Relaxed crystal structures

K2MgGeTe4 (I-42m), relaxed in HSE06:
{"group": "I-42m", "cell": {"a": 8.685, "c": 7.183}, "sites": [["K", "4c", 0, 0.5, 0], ["Mg", "2a", 0, 0, 0], ["Ge", "2b", 0, 0, 0.5], ["Te", "8i", 0.1658, 0.1658, 0.274]]}

GaTe (P63/mmc), relaxed in HSE06:
{"group": "P6_3/mmc", "cell": {"a": 4.092, "c": 18.335}, "sites": [["Ga", "4f", "1/3", "2/3", 0.1831], ["Te", "4f", "1/3", "2/3", 0.6149]]}
